Relaxed structures: Pnnm FeSe2(010) on Fm-3m ZrO2(111)

4 cells of FeSe2(010) on 6 of ZrO2(111), with [001] along [10-1]; the film is strained by +0.6% and −2.2% in the plane and +0.5% along its normal. The learned potential PET-MAD placed the film on the substrate, for up to three pairs of terminations. DFT then relaxed up to 6 Å on each side of the interface, with the rest of the substrate held and the rest of the film rigid, and the same atoms of each slab alone.

The interface (32 Fe, 84 O, 64 Se and 42 Zr atoms), relaxed in r2SCAN+rVV10:
222
Lattice="3.5926 0 0 0 18.6677 0 0 0 57.6" pbc="T T F"
O 0.003 2.074 7.11
O 1.799 5.186 7.11
O 0.003 8.297 7.11
O 1.799 11.408 7.11
O 0.003 14.52 7.11
O 1.799 17.631 7.11
Zr 1.795 3.103 7.904
Zr 3.591 6.214 7.904
Zr 1.795 9.326 7.904
Zr 3.591 12.437 7.904
Zr 1.795 15.548 7.904
Zr 3.591 18.66 7.904
O 1.798 1.035 8.644
O 0.002 4.146 8.644
O 1.798 7.258 8.644
O 0.002 10.369 8.644
O 1.798 13.48 8.644
O 0.002 16.591 8.644
O 1.797 3.109 10.052
O 0.001 6.221 10.052
O 1.797 9.332 10.052
O 0.001 12.443 10.052
O 1.797 15.554 10.052
O 0.001 18.666 10.052
Zr 1.792 1.035 10.797
Zr 3.588 4.146 10.797
Zr 1.792 7.257 10.797
Zr 3.588 10.369 10.797
Zr 1.792 13.48 10.797
Zr 3.588 16.591 10.797
O 0.001 2.072 11.526
O 1.797 5.184 11.526
O 0.001 8.295 11.526
O 1.797 11.406 11.526
O 0.001 14.518 11.526
O 1.797 17.629 11.526
O 1.796 1.037 12.996
O 0 4.148 12.996
O 1.796 7.26 12.996
O 0 10.371 12.996
O 1.796 13.482 12.996
O 0 16.593 12.996
Zr 0 2.074 13.73
Zr 1.796 5.186 13.73
Zr 0 8.297 13.73
Zr 1.796 11.408 13.73
Zr 0 14.519 13.73
Zr 1.796 17.631 13.73
O 0 0 14.463
O 1.796 3.111 14.463
O 0 6.223 14.463
O 1.796 9.334 14.463
O 0 12.445 14.463
O 1.796 15.556 14.463
O 0 2.074 15.93
O 1.796 5.186 15.93
O 0 8.297 15.93
O 1.796 11.408 15.93
O 0 14.519 15.93
O 1.796 17.631 15.93
Zr 0 0 16.663
Zr 1.796 3.111 16.663
Zr 0 6.223 16.663
Zr 1.796 9.334 16.663
Zr 0 12.445 16.663
Zr 1.796 15.556 16.663
O 1.796 1.037 17.396
O 0 4.148 17.396
O 1.796 7.26 17.396
O 0 10.371 17.396
O 1.796 13.482 17.396
O 0 16.593 17.396
O 0 0 18.863
O 1.796 3.111 18.863
O 0 6.223 18.863
O 1.796 9.334 18.863
O 0 12.445 18.863
O 1.796 15.556 18.863
Zr 1.796 1.037 19.596
Zr 0 4.148 19.596
Zr 1.796 7.26 19.596
Zr 0 10.371 19.596
Zr 1.796 13.482 19.596
Zr 0 16.593 19.596
O 0 2.074 20.33
O 1.796 5.186 20.33
O 0 8.297 20.33
O 1.796 11.408 20.33
O 0 14.519 20.33
O 1.796 17.631 20.33
O 1.786 1.012 21.78
O 3.588 4.166 21.82
O 1.795 7.23 21.796
O 0.005 10.412 21.819
O 1.8 13.442 21.778
O 3.592 16.634 21.838
Zr 3.587 2.084 22.549
Zr 1.79 5.186 22.541
Zr 0.007 8.286 22.536
Zr 1.8 11.426 22.529
Zr 1.789 17.646 22.524
Zr 0.007 14.51 22.555
O 1.81 9.316 23.222
O 1.808 15.478 23.244
O 3.569 0.084 23.317
O 1.792 3.056 23.268
O 3.582 6.237 23.309
O 0.001 12.496 23.334
O 1.749 17.541 24.606
O 1.776 5.108 24.675
O 0.022 8.348 24.659
O 1.793 11.377 24.678
O 3.587 2.197 24.79
O 0.013 14.581 24.754
Zr 1.829 9.334 25.353
Zr 1.837 15.57 25.424
Zr 3.566 18.636 25.422
Zr 1.807 3.146 25.46
Zr 3.585 6.215 25.463
Zr 0.004 12.43 25.474
O 1.837 7.256 26.093
O 1.797 0.904 26.15
O 3.566 10.35 26.212
O 1.827 13.447 26.208
O 3.507 16.701 26.211
O 3.537 4.282 26.328
Se 0.948 1.983 28.73
Se 0.816 6.521 28.808
Se 0.909 11.32 28.761
Se 1.039 15.8 28.798
Fe 2.731 0.646 29.621
Fe 2.715 9.987 29.634
Fe 2.65 5.287 29.665
Fe 2.799 14.608 29.678
Se 0.944 17.944 30.248
Se 0.867 3.896 30.294
Se 0.908 8.609 30.261
Se 0.989 13.221 30.319
Se 2.713 1.577 31.681
Se 2.695 6.248 31.69
Se 2.73 10.909 31.694
Se 2.747 15.583 31.69
Fe 0.91 2.891 32.435
Fe 0.91 7.57 32.427
Fe 0.94 12.224 32.449
Fe 0.94 16.907 32.42
Se 2.707 4.232 33.198
Se 2.712 8.902 33.192
Se 2.735 13.565 33.205
Se 2.73 18.239 33.186
Se 0.925 1.904 34.56
Se 0.925 6.571 34.56
Se 0.925 11.238 34.56
Se 0.925 15.905 34.56
Fe 2.72 0.563 35.316
Fe 2.72 5.23 35.316
Fe 2.72 9.897 35.316
Fe 2.72 14.563 35.316
Se 0.923 3.886 36.075
Se 0.923 8.553 36.075
Se 0.923 13.22 36.075
Se 0.923 17.887 36.075
Se 2.719 1.554 37.446
Se 2.719 6.221 37.446
Se 2.719 10.888 37.446
Se 2.719 15.555 37.446
Fe 0.924 2.895 38.206
Fe 0.924 7.562 38.206
Fe 0.924 12.229 38.206
Fe 0.924 16.896 38.206
Se 2.721 4.239 38.962
Se 2.721 8.906 38.962
Se 2.721 13.573 38.962
Se 2.721 18.24 38.962
Se 0.925 1.904 40.337
Se 0.925 6.571 40.337
Se 0.925 11.238 40.337
Se 0.925 15.905 40.337
Fe 2.72 0.563 41.093
Fe 2.72 5.23 41.093
Fe 2.72 9.897 41.093
Fe 2.72 14.563 41.093
Se 0.923 3.886 41.852
Se 0.923 8.553 41.852
Se 0.923 13.22 41.852
Se 0.923 17.887 41.852
Se 2.719 1.554 43.222
Se 2.719 6.221 43.222
Se 2.719 10.888 43.222
Se 2.719 15.555 43.222
Fe 0.924 2.895 43.982
Fe 0.924 7.562 43.982
Fe 0.924 12.229 43.982
Fe 0.924 16.896 43.982
Se 2.721 4.239 44.739
Se 2.721 8.906 44.739
Se 2.721 13.573 44.739
Se 2.721 18.24 44.739
Se 0.923 1.905 46.106
Se 0.923 6.572 46.106
Se 0.923 11.238 46.106
Se 0.923 15.905 46.106
Fe 2.719 0.565 46.857
Fe 2.719 5.232 46.857
Fe 2.719 9.899 46.857
Fe 2.719 14.566 46.857
Se 0.921 3.914 47.619
Se 0.921 8.581 47.619
Se 0.921 13.248 47.619
Se 0.921 17.915 47.619
Se 2.717 1.573 49.038
Se 2.717 6.24 49.038
Se 2.717 10.906 49.038
Se 2.717 15.573 49.038
Fe 0.923 2.988 49.631
Fe 0.923 7.655 49.631
Fe 0.923 12.322 49.631
Fe 0.923 16.989 49.631
Se 2.716 4.245 50.542
Se 2.716 8.911 50.542
Se 2.716 13.578 50.542
Se 2.716 18.245 50.542

The strained slab of Pnnm FeSe2(010) alone (32 Fe and 64 Se atoms), relaxed in r2SCAN+rVV10:
96
Lattice="3.5926 0 0 0 18.6677 0 0 0 35.84" pbc="T T F"
Se 0.899 1.866 7.032
Se 0.899 6.533 7.032
Se 0.899 11.2 7.032
Se 0.899 15.867 7.032
Fe 2.695 0.601 7.927
Fe 2.695 5.268 7.927
Fe 2.695 9.935 7.927
Fe 2.695 14.602 7.927
Se 0.899 3.881 8.552
Se 0.899 8.548 8.552
Se 0.899 13.215 8.552
Se 0.899 17.882 8.552
Se 2.696 1.546 9.961
Se 2.696 6.213 9.961
Se 2.696 10.88 9.961
Se 2.696 15.547 9.961
Fe 0.9 2.865 10.705
Fe 0.9 7.531 10.705
Fe 0.9 12.198 10.705
Fe 0.9 16.865 10.705
Se 2.696 4.202 11.467
Se 2.696 8.869 11.467
Se 2.696 13.536 11.467
Se 2.696 18.203 11.467
Se 0.901 1.871 12.833
Se 0.901 6.538 12.833
Se 0.901 11.205 12.833
Se 0.901 15.872 12.833
Fe 2.696 0.53 13.589
Fe 2.696 5.197 13.589
Fe 2.696 9.864 13.589
Fe 2.696 14.531 13.589
Se 0.899 3.853 14.348
Se 0.899 8.52 14.348
Se 0.899 13.187 14.348
Se 0.899 17.854 14.348
Se 2.695 1.521 15.719
Se 2.695 6.188 15.719
Se 2.695 10.855 15.719
Se 2.695 15.522 15.719
Fe 0.9 2.862 16.479
Fe 0.9 7.529 16.479
Fe 0.9 12.196 16.479
Fe 0.9 16.863 16.479
Se 2.697 4.207 17.235
Se 2.697 8.874 17.235
Se 2.697 13.54 17.235
Se 2.697 18.207 17.235
Se 0.901 1.871 18.61
Se 0.901 6.538 18.61
Se 0.901 11.205 18.61
Se 0.901 15.872 18.61
Fe 2.696 0.53 19.366
Fe 2.696 5.197 19.366
Fe 2.696 9.864 19.366
Fe 2.696 14.531 19.366
Se 0.899 3.853 20.125
Se 0.899 8.52 20.125
Se 0.899 13.187 20.125
Se 0.899 17.854 20.125
Se 2.695 1.521 21.495
Se 2.695 6.188 21.495
Se 2.695 10.855 21.495
Se 2.695 15.522 21.495
Fe 0.9 2.862 22.255
Fe 0.9 7.529 22.255
Fe 0.9 12.196 22.255
Fe 0.9 16.863 22.255
Se 2.697 4.207 23.012
Se 2.697 8.874 23.012
Se 2.697 13.54 23.012
Se 2.697 18.207 23.012
Se 0.899 1.872 24.379
Se 0.899 6.539 24.379
Se 0.899 11.206 24.379
Se 0.899 15.873 24.379
Fe 2.695 0.532 25.13
Fe 2.695 5.199 25.13
Fe 2.695 9.866 25.13
Fe 2.695 14.533 25.13
Se 0.897 3.881 25.892
Se 0.897 8.548 25.892
Se 0.897 13.215 25.892
Se 0.897 17.882 25.892
Se 2.693 1.54 27.311
Se 2.693 6.207 27.311
Se 2.693 10.874 27.311
Se 2.693 15.541 27.311
Fe 0.899 2.956 27.904
Fe 0.899 7.623 27.904
Fe 0.899 12.29 27.904
Fe 0.899 16.956 27.904
Se 2.692 4.212 28.815
Se 2.692 8.879 28.815
Se 2.692 13.546 28.815
Se 2.692 18.213 28.815
